Relaxed structures: P42/mnm IrO2(100) on F-43m ZnS(110)

3 cells of IrO2(100) on 2 of ZnS(110), with [01-1] along [001]; the film is strained by −1.8% and −1.9% in the plane and +2.5% along its normal. The learned potential PET-MAD placed the film on the substrate, for up to three pairs of terminations. DFT then relaxed up to 6 Å on each side of the interface, with the rest of the substrate held and the rest of the film rigid, and the same atoms of each slab alone.

The strained slab of P42/mnm IrO2(100) alone (18 Ir and 36 O atoms), relaxed in r2SCAN+rVV10:
54
Lattice="0 5.3705 0 -7.595 0 0 0 0 26.88" pbc="T T F"
O -7.299 0.876 6.755
O -4.768 2.667 6.754
O -2.236 4.457 6.754
Ir -5.633 1.207 7.678
Ir -3.102 2.997 7.678
Ir -0.571 4.787 7.678
O -3.805 1.309 8.493
O -1.274 3.099 8.493
O -6.337 4.889 8.492
O -1.248 0.382 9.219
O -6.311 2.172 9.219
O -3.78 3.962 9.219
Ir -3.083 0.291 9.979
Ir -0.551 2.081 9.979
Ir -5.615 3.871 9.978
O -4.869 0.129 10.834
O -2.337 1.919 10.834
O -7.401 3.709 10.834
O -7.396 1.017 11.446
O -4.865 2.808 11.445
O -2.333 4.597 11.445
Ir -5.618 1.189 12.293
Ir -3.087 2.979 12.293
Ir -0.555 4.769 12.293
O -3.849 1.373 13.161
O -1.317 3.163 13.161
O -6.381 4.953 13.161
O -1.317 0.476 13.721
O -6.381 2.266 13.721
O -3.849 4.056 13.721
Ir -3.086 0.287 14.587
Ir -0.554 2.077 14.587
Ir -5.618 3.867 14.587
O -4.861 0.111 15.45
O -2.329 1.901 15.45
O -7.392 3.691 15.45
O -7.395 1.009 16.033
O -4.863 2.799 16.033
O -2.331 4.589 16.033
Ir -5.614 1.175 16.897
Ir -3.082 2.965 16.897
Ir -0.551 4.755 16.897
O -3.812 1.31 17.717
O -1.28 3.101 17.717
O -6.343 4.891 17.717
O -1.305 0.446 18.343
O -6.368 2.236 18.343
O -3.836 4.026 18.343
Ir -3.111 0.314 19.205
Ir -0.579 2.104 19.205
Ir -5.642 3.894 19.205
O -2.153 1.645 20.228
O -7.217 3.436 20.228
O -4.685 5.226 20.228
